Relaxed surfaces of ZrTe2 (P-3m1)

Miller indices refer to the conventional cell with roughly a = 4.0 Å, c = 7.0 Å. A slab's termination, or an adsorbate's site, needn't be the most stable one. Unless it was free, the lattice is the bulk crystal's, which may come from another functional.

A (0001) slab with Te8 beyond the crystal's formula (Te12Zr2), relaxed in r2SCAN+rVV10:
14
Lattice="3.991 0 0 0 6.9127 0 0 0 31.984" pbc="T T F"
Te 0.012 6.031 8.784
Te 2.007 1.176 8.916
Te 2.005 4.63 10.759
Te 0.01 2.575 10.896
Te 1.996 1.15 14.207
Te 0 4.614 14.235
Zr 0 0 15.992
Zr 1.996 3.456 15.992
Te 0 2.299 17.749
Te 1.995 5.763 17.777
Te 3.981 4.338 21.088
Te 1.986 2.283 21.225
Te 1.984 5.737 23.068
Te 3.979 0.881 23.2
